Relaxed structures from a DFT study of these cases:
- tricarbonyl(trimethylenemethane)ruthenium adsorbed on a full inhibitor layer of aniline (bound by aniline + OH* → C6H6N* + H2O; 3.9 per nm²) on amorphous Ta2O5 with 4.7 OH per nm²
- the reaction [C6H6N]* + Ru(tmm)(CO)3 → [C6H6N]Ru(tmm)(CO)2* + CO (Ru(tmm)(CO)3 = tricarbonyl(trimethylenemethane)ruthenium) at a full inhibitor layer of aniline (bound by aniline + OH* → C6H6N* + H2O; 3.9 per nm²) on amorphous Ta2O5 with 4.7 OH per nm²
- the reaction Ru(tmm)(CO)3 → Ru(tmm)(CO)2* + CO (Ru(tmm)(CO)3 = tricarbonyl(trimethylenemethane)ruthenium) at a full inhibitor layer of aniline (bound by aniline + OH* → C6H6N* + H2O; 3.9 per nm²) on amorphous Ta2O5 with 4.7 OH per nm²
- tricarbonyl(trimethylenemethane)ruthenium adsorbed on a full inhibitor layer of aniline (bound by aniline + OH* → C6H6N* + H2O; 3.9 per nm²), less one molecule per cell, on amorphous Ta2O5 with 4.7 OH per nm²
- the reaction O-H* + Ru(tmm)(CO)3 → O-Ru(CO)3(tmm·H)* (Ru(tmm)(CO)3 = tricarbonyl(trimethylenemethane)ruthenium) at a full inhibitor layer of aniline (bound by aniline + OH* → C6H6N* + H2O; 3.9 per nm²), less one molecule per cell, on amorphous Ta2O5 with 4.7 OH per nm²
- the reaction Ru(tmm)(CO)3 → Ru(tmm)(CO)2* + CO (Ru(tmm)(CO)3 = tricarbonyl(trimethylenemethane)ruthenium) at a full inhibitor layer of aniline (bound by aniline + OH* → C6H6N* + H2O; 3.9 per nm²), less one molecule per cell, on amorphous Ta2O5 with 4.7 OH per nm²
- the reaction [C6H6N]* + Ru(tmm)(CO)3 → [C6H6N]Ru(tmm)(CO)2* + CO (Ru(tmm)(CO)3 = tricarbonyl(trimethylenemethane)ruthenium) at a full inhibitor layer of aniline (bound by aniline + OH* → C6H6N* + H2O; 3.9 per nm²), less one molecule per cell, on amorphous Ta2O5 with 4.7 OH per nm²

They can include metastable forms and reference structures, such as a clean host or a free molecule. Learned potentials proposed many of the starting structures, and made any amorphous part.

A slab (C36H43N5O63RuTa24), relaxed in r2SCAN+rVV10 with the first 49 atoms held:
172
Lattice="11.1278 0 0 -0.443 11.4116 0 0 0 35" pbc="T T F"
H 3.724 9.519 6
H 2.882 7.387 6.176
O 2.842 9.295 6.318
O 2.924 6.495 6.567
H 0.595 9.244 6.573
H 1.854 0.684 7.546
O 0.745 9.534 7.479
H 6.773 5.905 7.679
O 9.882 7.999 7.74
O 7.698 6.181 7.752
O 4.599 10.291 7.785
O 2.536 0.328 8.125
O 4.84 5.154 8.054
Ta 2.679 9.712 8.248
Ta 3.183 6.081 8.387
O 7.596 0.341 8.471
O 9.711 10.951 8.577
H 5.228 4.593 8.747
O 1.61 5.16 8.701
O 10.525 2.332 8.774
O 10.202 5.142 8.752
Ta 9.133 6.652 8.841
O 3.209 7.957 8.753
Ta 5.841 0.005 9.033
O 1.934 2.64 8.963
Ta 10.502 9.309 9.037
O 4.866 1.625 9.154
Ta 9.224 1.087 9.33
Ta 0.371 3.85 9.551
O 7.918 2.576 9.663
O 1.227 9.525 9.707
Ta 3.028 1.444 9.814
O 8.508 8.423 9.819
O 3.427 10.754 9.916
O -0.254 7.551 10.129
O 3.652 5.793 10.381
O 8.093 5.995 10.474
O 5.946 4.169 10.618
O 5.814 10.594 10.649
Ta 7.89 4.029 10.814
O 9.86 3.814 10.904
O 9.649 0.663 11.041
O 5.704 8.032 10.97
O 10.435 9.963 11.014
O 1.763 1.004 11.234
O 3.557 2.826 11.165
O 1.224 3.877 11.188
Ta 7.494 7.897 11.373
O 2.809 8.551 11.393
Ta 4.363 9.522 11.539
Ta 4.332 4.605 11.554
Ta 0.819 8.42 11.562
Ta -0.269 11.358 12.284
O 1.372 6.818 12.513
O 3.801 11.215 12.484
O -0.077 1.992 12.597
O 7.986 3.52 12.57
O 7.601 9.368 12.572
Ta 1.915 2.71 12.698
O 10.276 8.059 12.734
O 1.008 9.972 12.726
O 2.891 4.645 12.907
O 9.999 5.44 12.942
Ta 10.041 3.599 12.971
O 5.406 5.416 12.955
O 7.736 6.806 12.998
O 4.836 8.952 13.246
O 3.535 2.348 13.705
O 9.615 10.922 13.664
O 1.65 0.852 13.753
O 0.759 3.922 13.809
Ta 3.521 0.404 14.046
H 8.295 1.389 14.126
Ta 1.861 5.863 14.115
Ta 9.723 6.962 14.093
O 7.706 0.629 14.245
Ta 8.028 10.067 14.321
Ta 6.57 5.88 14.364
O 9.232 3.124 14.666
O 2.986 7.361 14.664
H 3.391 4.01 15.002
O 0.222 6.515 14.986
O 8.777 8.468 14.983
O 3.116 10.167 15.013
O 8.443 5.686 15.13
Ta 4.29 8.63 15.087
O 6.178 10.023 15.232
O 5.026 0.912 15.28
O 5.763 7.247 15.267
H 10.566 0.962 15.351
O 6.403 4.326 15.437
N 2.859 4.713 15.513
Ta 6.636 0.455 16.065
Ta 8.185 3.805 16.108
H 1.528 8.607 16.155
C 10.774 0.67 16.369
H 1.487 1.76 16.42
H 4.247 2.737 16.524
N 8.232 10.79 16.47
O 7.553 2.106 16.615
H 10.727 4.807 16.676
H 10.637 3.049 16.793
C 2.995 4.455 16.856
C 0.816 1.111 16.976
H 7.932 9.976 17.004
N 4.057 8.647 17.119
C 9.435 11.263 17.062
C 10.193 3.978 17.152
C 1.614 8.602 17.232
C 3.746 3.337 17.275
H 1.832 6.128 17.539
H 10.646 8.354 17.484
H 8.796 5.704 17.632
H 4.862 8.545 17.73
H 4.353 11.278 17.711
N 5.78 0.101 17.847
N 7.921 5.216 17.805
C 2.396 5.253 17.838
C 2.878 8.69 17.851
C 0.472 8.444 17.996
H 5.198 5.287 18.183
C 1.106 0.785 18.295
C 9.763 10.9 18.374
C 3.861 3.021 18.617
C 10.321 4.023 18.613
C 7.161 6.081 18.605
H 10.876 6.09 18.734
H 1.997 1.176 18.771
C 5.771 5.972 18.796
H 8.158 0.518 18.867
H 9.404 2.098 18.906
H 4.458 2.169 18.916
H 9.106 10.225 18.915
C -0.218 11.38 18.988
H 8.923 7.24 19.126
C 6.091 0.107 19.202
C 2.526 4.925 19.179
C 10.623 5.204 19.304
C 2.908 8.748 19.252
C 9.817 2.953 19.426
C 7.903 7 19.404
C 0.531 8.412 19.387
C 7.406 0.326 19.616
C 3.243 3.808 19.586
H 3.861 8.887 19.742
Ru 8.487 4.62 19.847
C 5.179 6.7 19.802
H 2.071 5.574 19.918
H 3.627 11.216 19.879
H 4.119 6.581 19.963
H 10.759 8.289 19.981
C 1.757 8.595 20.009
H -0.002 11.091 20.01
C 4.661 11.34 20.181
H 10.351 2.702 20.335
H -0.058 5.16 20.288
C 6.933 3.701 20.406
C 7.256 7.756 20.396
H 3.353 3.571 20.637
C 5.908 7.584 20.611
O 6.05 3.14 20.874
C 7.743 0.3 20.959
H 7.821 8.479 20.973
H 1.824 8.618 21.092
H 8.775 0.469 21.248
H 5.406 8.152 21.386
C 5.003 11.32 21.525
C 9.014 4.612 21.617
C 6.768 0.076 21.926
H 4.225 11.181 22.268
O 9.364 4.636 22.713
H 7.028 0.061 22.977

A slab (C31H38N4O65RuTa24), relaxed in r2SCAN+rVV10 with the first 49 atoms held:
163
Lattice="11.1278 0 0 -0.443 11.4116 0 0 0 32.5" pbc="T T F"
H 3.724 9.519 6
H 2.882 7.387 6.176
O 2.842 9.295 6.318
O 2.924 6.495 6.567
H 0.595 9.244 6.573
H 1.854 0.684 7.546
O 0.745 9.534 7.479
H 6.773 5.905 7.679
O 9.882 7.999 7.74
O 7.698 6.181 7.752
O 4.599 10.291 7.785
O 2.536 0.328 8.125
O 4.84 5.154 8.054
Ta 2.679 9.712 8.248
Ta 3.183 6.081 8.387
O 7.596 0.341 8.471
O 9.711 10.951 8.577
H 5.228 4.593 8.747
O 1.61 5.16 8.701
O 10.525 2.332 8.774
O 10.202 5.142 8.752
Ta 9.133 6.652 8.841
O 3.209 7.957 8.753
Ta 5.841 0.005 9.033
O 1.934 2.64 8.963
Ta 10.502 9.309 9.037
O 4.866 1.625 9.154
Ta 9.224 1.087 9.33
Ta 0.371 3.85 9.551
O 7.918 2.576 9.663
O 1.227 9.525 9.707
Ta 3.028 1.444 9.814
O 8.508 8.423 9.819
O 3.427 10.754 9.916
O -0.254 7.551 10.129
O 3.652 5.793 10.381
O 8.093 5.995 10.474
O 5.946 4.169 10.618
O 5.814 10.594 10.649
Ta 7.89 4.029 10.814
O 9.86 3.814 10.904
O 9.649 0.663 11.041
O 5.704 8.032 10.97
O 10.435 9.963 11.014
O 1.763 1.004 11.234
O 3.557 2.826 11.165
O 1.224 3.877 11.188
Ta 7.494 7.897 11.373
O 2.809 8.551 11.393
Ta 4.324 4.608 11.551
Ta 0.82 8.413 11.567
Ta 4.367 9.516 11.554
Ta -0.264 11.357 12.277
O 1.357 6.805 12.494
O 7.633 9.368 12.544
O 3.809 11.186 12.524
O -0.056 1.99 12.583
O 8.002 3.489 12.574
Ta 1.935 2.7 12.695
O 1.007 9.971 12.729
O 10.277 8.056 12.756
O 2.912 4.621 12.937
O 5.381 5.488 12.91
Ta 10.065 3.597 12.958
O 9.962 5.435 12.97
O 7.723 6.81 13.001
O 4.828 8.906 13.256
O 3.559 2.322 13.685
O 9.614 10.957 13.655
O 1.651 0.856 13.777
O 0.776 3.92 13.798
H 8.054 1.336 13.865
Ta 3.516 0.402 14.076
O 7.547 0.553 14.112
Ta 1.825 5.837 14.111
Ta 9.705 6.976 14.116
Ta 6.533 5.926 14.322
Ta 8.037 10.082 14.311
O 9.355 3.117 14.695
O 2.924 7.334 14.667
O 0.187 6.512 14.984
O 8.735 8.462 14.983
O 3.09 10.131 15.045
O 8.367 5.672 15.144
Ta 4.226 8.609 15.085
O 6.2 9.98 15.202
H 10.769 0.926 15.273
H 3.29 4.004 15.32
O 6.342 4.278 15.292
O 5.703 7.214 15.292
O 4.935 0.897 15.363
N 2.735 4.797 15.636
Ta 8.077 3.764 15.914
Ta 6.588 0.376 16.044
C 10.671 1.042 16.34
O 7.428 2.064 16.432
N 8.293 10.918 16.362
H 1.144 2.461 16.456
H 1.723 9.516 16.868
C 9.685 0.333 17.027
C 0.4 1.904 17.018
C 3.001 5.086 16.964
H 8.08 10.137 16.984
H 4.696 3.77 17.095
N 4.237 8.611 17.12
H 1.335 6.436 17.189
H 6.88 6.206 17.543
H 5.036 8.132 17.523
N 8.823 4.377 17.634
C 4.085 4.489 17.63
C 2.191 5.983 17.678
O 5.681 11.302 17.8
C 2.127 9.584 17.869
H 9.504 3.732 18.043
C 7.769 6.524 18.08
C 3.439 9.148 18.122
C 8.839 5.638 18.245
H 4.912 10.881 18.215
C 9.594 0.5 18.415
C 0.303 2.068 18.396
H 7.005 8.489 18.474
C 7.833 7.802 18.62
H 0.324 10.385 18.677
H 0.987 2.729 18.916
C 4.376 4.822 18.944
C 1.333 10.057 18.901
C 9.945 6.04 19.002
C 2.479 6.289 18.997
H 8.373 11.387 18.959
C 10.457 1.353 19.091
O 3.721 1.462 19.11
H 10.782 5.36 19.126
H 7.23 2.09 19.351
H 5.231 4.364 19.431
C 8.941 8.205 19.358
C 3.915 9.217 19.443
H 1.855 7.002 19.524
C 3.579 5.728 19.639
C 9.988 7.311 19.555
H 4.912 8.846 19.664
H 8.986 9.199 19.785
H 6.384 11.169 20.046
C 4.345 1.564 20.063
H -0.275 7.615 20.132
H 10.36 1.464 20.165
C 1.807 10.1 20.21
C 7.291 2.362 20.398
C 3.102 9.673 20.473
H 7.636 3.367 20.613
H 3.808 5.993 20.663
H 1.175 10.463 21.012
C 6.908 0.074 21.078
C 7.522 1.334 21.367
H 3.487 9.684 21.486
Ru 5.495 1.739 21.59
H 6.505 10.703 21.827
C 4.937 3.47 22.171
O 4.669 4.509 22.57
C 7.424 1.749 22.733
C 4.412 0.763 22.822
H 7.765 2.741 23.001
H 7.479 0.999 23.511
O 3.775 0.154 23.554

A slab (C31H38N4O65RuTa24), relaxed in r2SCAN+rVV10 with the first 49 atoms held:
163
Lattice="11.1278 0 0 -0.443 11.4116 0 0 0 32.5" pbc="T T F"
H 3.724 9.519 6
H 2.882 7.387 6.176
O 2.842 9.295 6.318
O 2.924 6.495 6.567
H 0.595 9.244 6.573
H 1.854 0.684 7.546
O 0.745 9.534 7.479
H 6.773 5.905 7.679
O 9.882 7.999 7.74
O 7.698 6.181 7.752
O 4.599 10.291 7.785
O 2.536 0.328 8.125
O 4.84 5.154 8.054
Ta 2.679 9.712 8.248
Ta 3.183 6.081 8.387
O 7.596 0.341 8.471
O 9.711 10.951 8.577
H 5.228 4.593 8.747
O 1.61 5.16 8.701
O 10.525 2.332 8.774
O 10.202 5.142 8.752
Ta 9.133 6.652 8.841
O 3.209 7.957 8.753
Ta 5.841 0.005 9.033
O 1.934 2.64 8.963
Ta 10.502 9.309 9.037
O 4.866 1.625 9.154
Ta 9.224 1.087 9.33
Ta 0.371 3.85 9.551
O 7.918 2.576 9.663
O 1.227 9.525 9.707
Ta 3.028 1.444 9.814
O 8.508 8.423 9.819
O 3.427 10.754 9.916
O -0.254 7.551 10.129
O 3.652 5.793 10.381
O 8.093 5.995 10.474
O 5.946 4.169 10.618
O 5.814 10.594 10.649
Ta 7.89 4.029 10.814
O 9.86 3.814 10.904
O 9.649 0.663 11.041
O 5.704 8.032 10.97
O 10.435 9.963 11.014
O 1.763 1.004 11.234
O 3.557 2.826 11.165
O 1.224 3.877 11.188
Ta 7.494 7.897 11.373
O 2.809 8.551 11.393
Ta 4.324 4.608 11.552
Ta 0.82 8.413 11.568
Ta 4.367 9.515 11.553
Ta -0.267 11.357 12.278
O 1.358 6.807 12.499
O 7.631 9.367 12.546
O 3.809 11.184 12.522
O -0.057 1.99 12.581
O 8.002 3.491 12.575
Ta 1.934 2.697 12.694
O 1.007 9.971 12.729
O 10.278 8.057 12.757
O 2.912 4.621 12.937
O 5.38 5.492 12.908
Ta 10.067 3.598 12.958
O 9.966 5.436 12.97
O 7.726 6.81 13
O 4.83 8.905 13.256
O 3.555 2.319 13.684
O 9.611 10.956 13.656
O 1.647 0.854 13.777
O 0.778 3.918 13.8
H 8.04 1.33 13.854
Ta 3.512 0.397 14.074
O 7.539 0.546 14.109
Ta 1.824 5.834 14.113
Ta 9.706 6.977 14.117
Ta 6.534 5.928 14.32
Ta 8.033 10.081 14.314
O 9.358 3.118 14.693
O 2.928 7.325 14.67
O 0.189 6.515 14.987
O 8.736 8.461 14.986
O 3.09 10.124 15.041
O 8.367 5.672 15.14
Ta 4.23 8.604 15.083
O 6.198 9.976 15.211
H 10.766 0.914 15.275
H 3.261 3.984 15.314
O 6.341 4.28 15.29
O 5.707 7.214 15.293
O 4.931 0.893 15.355
N 2.731 4.79 15.64
Ta 8.075 3.764 15.908
Ta 6.583 0.375 16.048
C 10.665 1.039 16.341
O 7.422 2.064 16.42
N 8.282 10.923 16.364
H 1.143 2.453 16.451
H 1.689 9.388 16.827
C 9.672 0.341 17.029
C 0.397 1.901 17.015
C 3.026 5.062 16.964
H 8.075 10.141 16.986
H 4.668 3.676 17.061
N 4.232 8.614 17.12
H 1.428 6.485 17.222
H 5.038 8.162 17.542
C 4.093 4.413 17.612
N 8.818 4.379 17.626
H 6.87 6.2 17.561
C 2.269 5.99 17.696
C 2.1 9.566 17.812
O 5.663 11.344 17.809
H 9.5 3.736 18.034
C 7.775 6.532 18.062
C 3.424 9.189 18.09
C 8.851 5.651 18.214
H 4.926 10.894 18.255
C 9.572 0.523 18.415
C 0.301 2.07 18.393
H 7.023 8.505 18.428
C 7.857 7.823 18.565
H 0.292 10.421 18.551
C 1.309 10.135 18.795
H 0.99 2.724 18.914
C 4.42 4.727 18.922
C 9.978 6.069 18.93
H 8.779 0.018 18.957
H 10.816 5.391 19.048
C 2.591 6.276 19.013
C 10.444 1.369 19.088
H 6.73 2.055 19.269
C 8.989 8.247 19.252
H 5.261 4.23 19.394
C 10.041 7.357 19.442
C 3.906 9.386 19.398
C 3.676 5.664 19.634
H 2.005 7.01 19.554
H 4.906 9.042 19.648
H 9.049 9.254 19.646
H -0.202 7.676 19.979
H 7.69 3.401 20.08
C 1.797 10.334 20.085
H 10.348 1.487 20.162
C 7.189 2.443 20.171
C 3.098 9.948 20.381
H 5.934 11.335 20.428
O 3.196 2.009 20.615
H 3.935 5.912 20.656
H 1.172 10.788 20.843
C 4.21 2.093 21.136
C 7.655 1.515 21.153
C 6.852 0.341 21.307
H 3.494 10.082 21.381
Ru 5.911 2.257 22.007
H 6.642 11.061 22.108
H 8.632 3.054 22.33
C 8.118 2.102 22.372
C 5.766 4.123 22.381
O 5.731 5.249 22.589
H 8.381 1.453 23.199
C 5.335 1.63 23.72
O 5.021 1.234 24.747

A slab (C31H38N4O65RuTa24), relaxed in r2SCAN+rVV10 with the first 49 atoms held:
163
Lattice="11.1278 0 0 -0.443 11.4116 0 0 0 32.5" pbc="T T F"
H 3.724 9.519 6
H 2.882 7.387 6.176
O 2.842 9.295 6.318
O 2.924 6.495 6.567
H 0.595 9.244 6.573
H 1.854 0.684 7.546
O 0.745 9.534 7.479
H 6.773 5.905 7.679
O 9.882 7.999 7.74
O 7.698 6.181 7.752
O 4.599 10.291 7.785
O 2.536 0.328 8.125
O 4.84 5.154 8.054
Ta 2.679 9.712 8.248
Ta 3.183 6.081 8.387
O 7.596 0.341 8.471
O 9.711 10.951 8.577
H 5.228 4.593 8.747
O 1.61 5.16 8.701
O 10.525 2.332 8.774
O 10.202 5.142 8.752
Ta 9.133 6.652 8.841
O 3.209 7.957 8.753
Ta 5.841 0.005 9.033
O 1.934 2.64 8.963
Ta 10.502 9.309 9.037
O 4.866 1.625 9.154
Ta 9.224 1.087 9.33
Ta 0.371 3.85 9.551
O 7.918 2.576 9.663
O 1.227 9.525 9.707
Ta 3.028 1.444 9.814
O 8.508 8.423 9.819
O 3.427 10.754 9.916
O -0.254 7.551 10.129
O 3.652 5.793 10.381
O 8.093 5.995 10.474
O 5.946 4.169 10.618
O 5.814 10.594 10.649
Ta 7.89 4.029 10.814
O 9.86 3.814 10.904
O 9.649 0.663 11.041
O 5.704 8.032 10.97
O 10.435 9.963 11.014
O 1.763 1.004 11.234
O 3.557 2.826 11.165
O 1.224 3.877 11.188
Ta 7.494 7.897 11.373
O 2.809 8.551 11.393
Ta 4.326 4.61 11.551
Ta 0.815 8.398 11.561
Ta 4.369 9.509 11.61
Ta -0.177 11.395 12.2
O 1.268 6.745 12.396
O 7.687 9.422 12.491
O -0.072 2.001 12.551
O 8.002 3.5 12.579
O 3.839 11.223 12.554
Ta 1.928 2.732 12.723
O 1.036 9.997 12.699
O 10.267 8.102 12.787
O 2.909 4.639 12.925
O 5.379 5.497 12.899
O 9.926 5.454 12.917
Ta 10.063 3.597 12.955
O 7.691 6.856 13.006
H 6.678 0.126 13.329
O 4.846 8.989 13.327
O 3.545 2.329 13.686
O 9.765 11.029 13.723
O 1.618 0.894 13.772
O 0.746 3.932 13.777
O 7.232 0.049 14.118
Ta 3.471 0.397 14.107
Ta 1.829 5.898 14.068
Ta 9.684 6.939 14.095
Ta 8.266 10.109 14.179
Ta 6.493 5.952 14.341
O 2.92 7.352 14.416
O 9.422 3.207 14.741
O 0.172 6.491 14.958
O 8.701 8.458 14.963
O 2.903 10.104 15.031
H 3.468 4.25 15.124
O 8.33 5.691 15.128
Ta 4.151 8.674 15.214
O 6.294 4.279 15.278
O 5.614 7.195 15.305
O 4.785 0.878 15.446
H 10.233 1.21 15.639
N 2.723 4.786 15.566
Ta 8.022 3.712 15.866
O 5.529 9.847 15.91
H 1.166 8.635 16.114
O 7.393 1.986 16.192
Ta 6.401 0.296 16.263
N 7.983 10.711 16.284
C 10.291 0.872 16.663
H 4.247 2.981 16.655
H 7.717 9.822 16.704
C 2.609 4.358 16.863
N 3.577 8.052 17.077
C 9.001 11.273 17.115
H 0.75 2.221 17.169
C 1.172 8.346 17.157
C 3.506 3.38 17.34
H 0.914 5.58 17.404
H 10.185 8.511 17.357
C 0.091 1.438 17.528
H 4.315 7.585 17.592
N 8.622 4.257 17.675
H 5.962 4.524 17.733
C 1.621 4.831 17.746
C 2.387 8.016 17.775
H 9.61 4.162 17.9
C -0.014 8.285 17.867
O 6.117 0.299 18.052
O 2.425 11.011 18.171
O 6.494 8.304 18.421
C 9.131 10.81 18.423
C 3.446 2.93 18.644
C 6.482 4.932 18.595
C 7.88 4.863 18.686
C 0.195 0.995 18.843
H 8.503 9.994 18.761
C 3.346 10.774 18.788
C 5.867 9.134 18.888
H 4.158 2.175 18.958
C 1.581 4.374 19.056
C 2.365 7.677 19.138
C -0.027 7.949 19.22
C 10.069 11.37 19.279
H 6.542 2.461 19.448
H 0.928 1.437 19.501
H 8.061 1.54 19.47
C 2.495 3.434 19.527
H 4.651 5.463 19.544
C 5.733 5.469 19.629
H 3.296 7.402 19.625
H 0.83 4.776 19.728
Ru 5.031 10.628 19.746
C 8.503 5.38 19.828
H 10.165 7.92 19.767
H 9.585 5.344 19.901
C 1.177 7.659 19.852
C 7.246 1.926 20.081
H 10.177 10.98 20.285
H 2.453 3.096 20.557
H 7.8 10.938 20.748
H 7.659 2.649 20.793
C 6.356 5.971 20.768
C 6.572 0.856 20.875
H 4.69 1.882 20.891
C 7.745 5.928 20.853
H 1.194 7.395 20.904
C 4.355 9.582 21.123
C 6.791 11.045 21.122
C 5.204 0.978 21.193
H 5.768 6.382 21.581
H 8.248 6.316 21.732
O 3.945 8.934 21.974
H 6.556 10.464 22.007
H 4.805 0.496 22.078

A slab (C24H32N4O62Ta24), relaxed in r2SCAN+rVV10 with the first 49 atoms held:
146
Lattice="11.1278 0 0 -0.443 11.4116 0 0 0 30" pbc="T T F"
H 3.724 9.519 6
H 2.882 7.387 6.176
O 2.842 9.295 6.318
O 2.924 6.495 6.567
H 0.595 9.244 6.573
H 1.854 0.684 7.546
O 0.745 9.534 7.479
H 6.773 5.905 7.679
O 9.882 7.999 7.74
O 7.698 6.181 7.752
O 4.599 10.291 7.785
O 2.536 0.328 8.125
O 4.84 5.154 8.054
Ta 2.679 9.712 8.248
Ta 3.183 6.081 8.387
O 7.596 0.341 8.471
O 9.711 10.951 8.577
H 5.228 4.593 8.747
O 1.61 5.16 8.701
O 10.525 2.332 8.774
O 10.202 5.142 8.752
Ta 9.133 6.652 8.841
O 3.209 7.957 8.753
Ta 5.841 0.005 9.033
O 1.934 2.64 8.963
Ta 10.502 9.309 9.037
O 4.866 1.625 9.154
Ta 9.224 1.087 9.33
Ta 0.371 3.85 9.551
O 7.918 2.576 9.663
O 1.227 9.525 9.707
Ta 3.028 1.444 9.814
O 8.508 8.423 9.819
O 3.427 10.754 9.916
O -0.254 7.551 10.129
O 3.652 5.793 10.381
O 8.093 5.995 10.474
O 5.946 4.169 10.618
O 5.814 10.594 10.649
Ta 7.89 4.029 10.814
O 9.86 3.814 10.904
O 9.649 0.663 11.041
O 5.704 8.032 10.97
O 10.435 9.963 11.014
O 1.763 1.004 11.234
O 3.557 2.826 11.165
O 1.224 3.877 11.188
Ta 7.494 7.897 11.373
O 2.809 8.551 11.393
Ta 4.367 9.517 11.55
Ta 4.326 4.608 11.554
Ta 0.819 8.418 11.565
Ta -0.272 11.358 12.283
O 1.36 6.811 12.5
O 7.629 9.369 12.545
O 3.81 11.188 12.516
O -0.058 1.99 12.577
O 8.008 3.493 12.575
Ta 1.934 2.694 12.694
O 1.007 9.975 12.728
O 10.28 8.059 12.753
Ta 10.073 3.604 12.947
O 2.912 4.625 12.94
O 5.389 5.469 12.919
O 9.975 5.441 12.957
O 7.724 6.809 12.999
O 4.836 8.91 13.251
O 3.549 2.318 13.686
O 9.604 10.957 13.659
O 1.639 0.854 13.777
H 8.021 1.326 13.846
O 0.776 3.919 13.796
Ta 3.506 0.388 14.071
O 7.528 0.539 14.105
Ta 1.832 5.843 14.109
Ta 9.706 6.976 14.112
Ta 6.54 5.913 14.336
Ta 8.023 10.08 14.313
O 9.364 3.115 14.69
O 2.94 7.324 14.68
O 0.193 6.513 14.986
O 8.738 8.462 14.979
O 3.076 10.111 15.014
O 8.384 5.671 15.127
Ta 4.246 8.608 15.077
O 6.187 9.973 15.21
H 10.748 0.901 15.307
H 3.212 3.952 15.308
O 6.36 4.289 15.338
O 5.715 7.216 15.287
O 4.912 0.882 15.363
N 2.712 4.775 15.64
Ta 8.116 3.758 15.92
Ta 6.574 0.381 16.052
C 10.646 1.013 16.375
O 7.422 2.06 16.392
N 8.261 10.905 16.374
H 1.138 2.408 16.506
H 1.686 9.304 16.76
C 2.895 4.933 16.997
H 8.023 10.128 16.991
C 9.651 0.309 17.053
C 0.383 1.859 17.062
N 4.259 8.672 17.114
H 4.199 3.229 17.187
H 1.639 6.675 17.161
H 5.132 8.359 17.531
N 8.955 4.353 17.595
C 3.703 4.035 17.722
C 2.262 5.972 17.701
C 2.069 9.517 17.75
O 5.669 11.373 17.817
H 9.883 4.021 17.85
C 3.407 9.211 18.06
C 8.543 5.548 18.206
H 6.475 4.935 18.271
H 10.507 6.421 18.31
H 4.938 10.976 18.314
C 9.554 0.467 18.444
C 0.283 2.014 18.441
H 0.22 10.336 18.422
C 7.18 5.742 18.451
C 9.449 6.572 18.502
C 1.237 10.085 18.699
H 0.97 2.667 18.969
C 6.727 6.948 18.966
C 8.986 7.776 19.014
H 8.322 11.36 18.978
C 10.424 1.307 19.126
C 3.867 4.177 19.091
C 2.438 6.107 19.07
H 5.668 7.051 19.184
C 7.625 7.975 19.239
H 9.696 8.565 19.237
C 3.851 9.469 19.371
H 4.491 3.47 19.627
H 1.95 6.927 19.587
H 4.866 9.2 19.648
H 7.277 8.915 19.654
C 3.239 5.214 19.778
C 1.691 10.348 19.99
H 10.324 1.417 20.199
C 3 10.025 20.321
H 1.032 10.798 20.721
H 3.371 5.324 20.847
H 3.371 10.207 21.322
